Relaxed structures from a DFT study of cyclo[CH(O)CHCHCHCH] adsorbed on Mo(321)

They can include metastable forms and reference structures, such as a clean host or a free molecule. Learned potentials proposed many of the starting structures, and made any amorphous part.

A slab (C5H5Mo66O), relaxed in rev-vdW-DF2 with the first 30 atoms held:
77
Lattice="9.9571 0 0 -1.9914 11.1768 0 0 0 25" pbc="T T F"
Mo 0 0 6
Mo 7.966 1.863 6
Mo 5.974 3.726 6
Mo 3.983 5.588 6
Mo 1.991 7.451 6
Mo 0 9.314 6
Mo 2.987 0.532 6.841
Mo 0.996 2.395 6.841
Mo 8.961 4.258 6.841
Mo 6.97 6.121 6.841
Mo 4.978 7.983 6.841
Mo 2.987 9.846 6.841
Mo 5.974 1.065 7.683
Mo 3.983 2.927 7.683
Mo 1.991 4.79 7.683
Mo 0 6.653 7.683
Mo 7.966 8.516 7.683
Mo 5.974 10.379 7.683
Mo 8.961 1.597 8.525
Mo 6.97 3.46 8.525
Mo 4.978 5.322 8.525
Mo 2.987 7.185 8.525
Mo 0.996 9.048 8.525
Mo -0.996 10.911 8.525
Mo 3.983 0.266 9.366
Mo 1.991 2.129 9.366
Mo 0 3.992 9.366
Mo 7.966 5.854 9.366
Mo 5.974 7.717 9.366
Mo 3.983 9.58 9.366
Mo 6.993 0.799 10.212
Mo 4.994 2.657 10.227
Mo 3.002 4.512 10.217
Mo 1.02 6.385 10.202
Mo -0.981 8.241 10.214
Mo 6.991 10.117 10.223
Mo 7.991 3.172 11.037
Mo 5.998 5.03 11.03
Mo 0.022 1.327 11.098
Mo 4.033 6.89 11.069
Mo 2.028 8.761 11.065
Mo 0.03 10.622 11.066
Mo 3.016 1.843 11.899
Mo 1.027 3.717 11.922
Mo -0.988 5.572 11.879
Mo 6.993 7.444 11.885
Mo 5.024 9.306 11.893
Mo 3.026 11.152 11.906
Mo 5.988 2.367 12.739
Mo 2.045 6.12 12.721
Mo 7.989 0.531 12.793
Mo 4.004 4.232 12.776
Mo 0.012 7.957 12.775
Mo 7.997 9.788 12.788
Mo 0.989 1.089 13.492
Mo 7.029 4.831 13.509
Mo 4.987 6.704 13.458
Mo 2.959 8.539 13.475
Mo 0.962 10.396 13.479
Mo 8.897 2.95 13.645
Mo 3.949 1.553 14.209
Mo 0.091 5.442 14.228
Mo 5.964 9.008 14.212
Mo 3.949 10.869 14.224
Mo 1.957 3.413 14.294
Mo 7.982 7.079 14.378
C 7.486 3.684 15.555
H 6.617 3.059 15.771
C 8.84 3.215 15.848
O 1.015 4.502 15.845
C 7.388 5.157 15.799
C 8.752 5.657 16.143
H 8.958 2.233 16.321
C -0.319 4.369 16.435
H 6.512 5.495 16.362
H -1.118 6.407 16.941
H -0.156 4.286 17.527

A slab (C5H5Mo66O), relaxed in rev-vdW-DF2 with the first 30 atoms held:
77
Lattice="9.9571 0 0 -1.9914 11.1768 0 0 0 25" pbc="T T F"
Mo 0 0 6
Mo 7.966 1.863 6
Mo 5.974 3.726 6
Mo 3.983 5.588 6
Mo 1.991 7.451 6
Mo 0 9.314 6
Mo 2.987 0.532 6.841
Mo 0.996 2.395 6.841
Mo 8.961 4.258 6.841
Mo 6.97 6.121 6.841
Mo 4.978 7.983 6.841
Mo 2.987 9.846 6.841
Mo 5.974 1.065 7.683
Mo 3.983 2.927 7.683
Mo 1.991 4.79 7.683
Mo 0 6.653 7.683
Mo 7.966 8.516 7.683
Mo 5.974 10.379 7.683
Mo 8.961 1.597 8.525
Mo 6.97 3.46 8.525
Mo 4.978 5.322 8.525
Mo 2.987 7.185 8.525
Mo 0.996 9.048 8.525
Mo -0.996 10.911 8.525
Mo 3.983 0.266 9.366
Mo 1.991 2.129 9.366
Mo 0 3.992 9.366
Mo 7.966 5.854 9.366
Mo 5.974 7.717 9.366
Mo 3.983 9.58 9.366
Mo 6.985 0.795 10.207
Mo 4.994 2.656 10.218
Mo 3.009 4.524 10.223
Mo 1.02 6.385 10.225
Mo -0.979 8.248 10.222
Mo 6.994 10.106 10.213
Mo 2.02 8.765 11.045
Mo 0.048 1.31 11.063
Mo 8.006 3.173 11.068
Mo 6.003 5.041 11.072
Mo 4.013 6.907 11.085
Mo 0.033 10.627 11.059
Mo 3.02 1.853 11.892
Mo 1.04 3.701 11.903
Mo -0.971 5.558 11.898
Mo 6.994 7.44 11.915
Mo 5.023 9.317 11.9
Mo 3.005 11.17 11.894
Mo -0.007 7.96 12.732
Mo 8.031 0.521 12.762
Mo 5.98 2.375 12.765
Mo 3.998 4.231 12.789
Mo 1.985 6.115 12.774
Mo 8 9.842 12.785
Mo 1.013 1.101 13.483
Mo 8.932 2.963 13.491
Mo 6.924 4.81 13.484
Mo 4.953 6.676 13.502
Mo 0.984 10.418 13.488
Mo 2.92 8.53 13.567
Mo 2.001 3.402 14.236
Mo -0.049 5.277 14.208
Mo 7.943 7.173 14.204
Mo 4.118 10.986 14.239
Mo 3.997 1.58 14.341
Mo 5.881 9.072 14.272
C 1.953 9.33 15.581
C 2.496 7.982 15.662
C 3.936 8.082 15.769
H 0.878 9.46 15.804
O 4.948 0.438 15.862
H 1.932 7.073 15.872
C 4.332 9.505 16.061
H 4.51 7.231 16.157
C 2.944 10.232 16.32
H 5.04 9.666 16.887
H 2.744 10.27 17.409

A slab (C5H5Mo66O), relaxed in rev-vdW-DF2 with the first 30 atoms held:
77
Lattice="9.9571 0 0 -1.9914 11.1768 0 0 0 25" pbc="T T F"
Mo 0 0 6
Mo 7.966 1.863 6
Mo 5.974 3.726 6
Mo 3.983 5.588 6
Mo 1.991 7.451 6
Mo 0 9.314 6
Mo 2.987 0.532 6.841
Mo 0.996 2.395 6.841
Mo 8.961 4.258 6.841
Mo 6.97 6.121 6.841
Mo 4.978 7.983 6.841
Mo 2.987 9.846 6.841
Mo 5.974 1.065 7.683
Mo 3.983 2.927 7.683
Mo 1.991 4.79 7.683
Mo 0 6.653 7.683
Mo 7.966 8.516 7.683
Mo 5.974 10.379 7.683
Mo 8.961 1.597 8.525
Mo 6.97 3.46 8.525
Mo 4.978 5.322 8.525
Mo 2.987 7.185 8.525
Mo 0.996 9.048 8.525
Mo -0.996 10.911 8.525
Mo 3.983 0.266 9.366
Mo 1.991 2.129 9.366
Mo 0 3.992 9.366
Mo 7.966 5.854 9.366
Mo 5.974 7.717 9.366
Mo 3.983 9.58 9.366
Mo 6.99 0.785 10.214
Mo 4.998 2.656 10.212
Mo 3.005 4.511 10.211
Mo 1.013 6.391 10.216
Mo -0.974 8.25 10.225
Mo 6.995 10.103 10.233
Mo 0.028 1.306 11.022
Mo 8.008 3.157 11.073
Mo 6.015 5.034 11.06
Mo 4.015 6.895 11.059
Mo 2.012 8.785 11.089
Mo 0.032 10.631 11.078
Mo 3.015 1.841 11.927
Mo 1.018 3.709 11.876
Mo -0.95 5.567 11.893
Mo 7.007 7.417 11.896
Mo 5.013 9.286 11.9
Mo 3.047 11.174 11.888
Mo 7.99 0.509 12.768
Mo 6.005 2.391 12.765
Mo 3.984 4.235 12.759
Mo 2.019 6.094 12.773
Mo 0.024 7.955 12.78
Mo 7.994 9.828 12.767
Mo 0.98 1.109 13.531
Mo 8.972 2.956 13.471
Mo 6.939 4.82 13.479
Mo 4.936 6.649 13.48
Mo 2.969 8.544 13.477
Mo 1.004 10.388 13.684
Mo 0.012 5.263 14.226
Mo 7.912 7.121 14.213
Mo 5.945 8.966 14.205
Mo 3.993 10.885 14.219
Mo 4.017 1.592 14.256
Mo 2.001 3.527 14.318
H 8.1 10.089 15.531
C -0.952 10.702 15.491
C 0.354 10.102 15.735
C 1.042 0.94 15.787
O 2.994 2.491 15.854
C 3.281 0.033 15.968
H 0.471 9.102 16.152
H 0.158 1.378 16.26
C 2.413 1.26 16.375
H 2.16 10.994 16.601
H 2.384 1.368 17.478

A slab (C5H5Mo66O), relaxed in rev-vdW-DF2 with the first 30 atoms held:
77
Lattice="9.9571 0 0 -1.9914 11.1768 0 0 0 25" pbc="T T F"
Mo 0 0 6
Mo 7.966 1.863 6
Mo 5.974 3.726 6
Mo 3.983 5.588 6
Mo 1.991 7.451 6
Mo 0 9.314 6
Mo 2.987 0.532 6.841
Mo 0.996 2.395 6.841
Mo 8.961 4.258 6.841
Mo 6.97 6.121 6.841
Mo 4.978 7.983 6.841
Mo 2.987 9.846 6.841
Mo 5.974 1.065 7.683
Mo 3.983 2.927 7.683
Mo 1.991 4.79 7.683
Mo 0 6.653 7.683
Mo 7.966 8.516 7.683
Mo 5.974 10.379 7.683
Mo 8.961 1.597 8.525
Mo 6.97 3.46 8.525
Mo 4.978 5.322 8.525
Mo 2.987 7.185 8.525
Mo 0.996 9.048 8.525
Mo -0.996 10.911 8.525
Mo 3.983 0.266 9.366
Mo 1.991 2.129 9.366
Mo 0 3.992 9.366
Mo 7.966 5.854 9.366
Mo 5.974 7.717 9.366
Mo 3.983 9.58 9.366
Mo 6.984 0.79 10.218
Mo 5.003 2.657 10.217
Mo 3.01 4.515 10.219
Mo 1.02 6.375 10.21
Mo -0.98 8.249 10.216
Mo 6.993 10.1 10.203
Mo 0.021 1.295 11.027
Mo 8.005 3.166 11.07
Mo 6.017 5.037 11.079
Mo 4.027 6.893 11.072
Mo 2.025 8.775 11.073
Mo 0.023 10.622 11.089
Mo 5.036 0.002 11.892
Mo 3.043 1.832 11.899
Mo 1.038 3.686 11.917
Mo -0.95 5.556 11.898
Mo 7.012 7.434 11.922
Mo 5.013 9.304 11.889
Mo 7.991 0.513 12.739
Mo 0.081 7.922 12.741
Mo 6.002 2.409 12.78
Mo 4.008 4.227 12.782
Mo 2.036 6.084 12.783
Mo 8.018 9.834 12.772
Mo 8.921 2.966 13.471
Mo 6.959 4.809 13.507
Mo 4.976 6.684 13.493
Mo 2.98 8.524 13.479
Mo 0.94 1.088 13.553
Mo 1.004 10.323 13.629
Mo 3.924 1.53 14.224
Mo 1.953 3.424 14.248
Mo -0.028 5.303 14.241
Mo 8.038 7.167 14.209
Mo 4.017 10.87 14.22
Mo 5.841 9.092 14.261
O 7.857 9.242 14.931
C 0.432 0.41 15.597
C 0.18 9.948 15.649
C 2.804 0.099 15.803
C 1.709 1.135 15.765
C -1.314 10.109 15.842
H 9.483 0.847 16.026
H 0.658 9.1 16.148
H 3.623 0.197 16.53
H 1.749 1.99 16.459
H -1.645 9.787 16.852

A slab (C5H5Mo66O), relaxed in rev-vdW-DF2 with the first 30 atoms held:
77
Lattice="9.9571 0 0 -1.9914 11.1768 0 0 0 25" pbc="T T F"
Mo 0 0 6
Mo 7.966 1.863 6
Mo 5.974 3.726 6
Mo 3.983 5.588 6
Mo 1.991 7.451 6
Mo 0 9.314 6
Mo 2.987 0.532 6.841
Mo 0.996 2.395 6.841
Mo 8.961 4.258 6.841
Mo 6.97 6.121 6.841
Mo 4.978 7.983 6.841
Mo 2.987 9.846 6.841
Mo 5.974 1.065 7.683
Mo 3.983 2.927 7.683
Mo 1.991 4.79 7.683
Mo 0 6.653 7.683
Mo 7.966 8.516 7.683
Mo 5.974 10.379 7.683
Mo 8.961 1.597 8.525
Mo 6.97 3.46 8.525
Mo 4.978 5.322 8.525
Mo 2.987 7.185 8.525
Mo 0.996 9.048 8.525
Mo -0.996 10.911 8.525
Mo 3.983 0.266 9.366
Mo 1.991 2.129 9.366
Mo 0 3.992 9.366
Mo 7.966 5.854 9.366
Mo 5.974 7.717 9.366
Mo 3.983 9.58 9.366
Mo 6.994 0.796 10.226
Mo 5.001 2.652 10.225
Mo 3.009 4.512 10.21
Mo 1.009 6.375 10.211
Mo -0.973 8.241 10.216
Mo 6.993 10.109 10.209
Mo 0.034 1.314 11.095
Mo 8.007 3.162 11.066
Mo 6.025 5.032 11.071
Mo 4.019 6.898 11.067
Mo 2.028 8.769 11.059
Mo 0.034 10.626 11.069
Mo 3.027 1.841 11.924
Mo 1.034 3.711 11.895
Mo -0.967 5.543 11.908
Mo 7.016 7.439 11.892
Mo 5.026 9.287 11.9
Mo 3.025 11.155 11.898
Mo 7.975 0.513 12.741
Mo 2.038 6.144 12.747
Mo 5.992 2.38 12.781
Mo 4.031 4.248 12.76
Mo 0.022 7.936 12.771
Mo 8 9.862 12.776
Mo 6.945 4.851 13.459
Mo 4.953 6.686 13.482
Mo 2.962 8.521 13.49
Mo 0.984 10.346 13.466
Mo 0.936 1.048 13.58
Mo 8.957 2.917 13.671
Mo 2.011 3.595 14.191
Mo 7.942 7.196 14.203
Mo 5.948 9.012 14.222
Mo 3.94 10.892 14.199
Mo 3.972 1.506 14.254
Mo 0.058 5.293 14.312
O 2.108 1.907 15.421
C -0.289 1.646 15.616
H 9.509 0.575 15.796
C 8.548 2.549 15.824
C 9.096 3.868 16.018
H 7.532 2.259 16.085
C 0.939 2.306 16.231
C 0.62 3.833 16.15
H 8.487 4.66 16.465
H 1.061 4.444 16.949
H 1.158 1.999 17.272
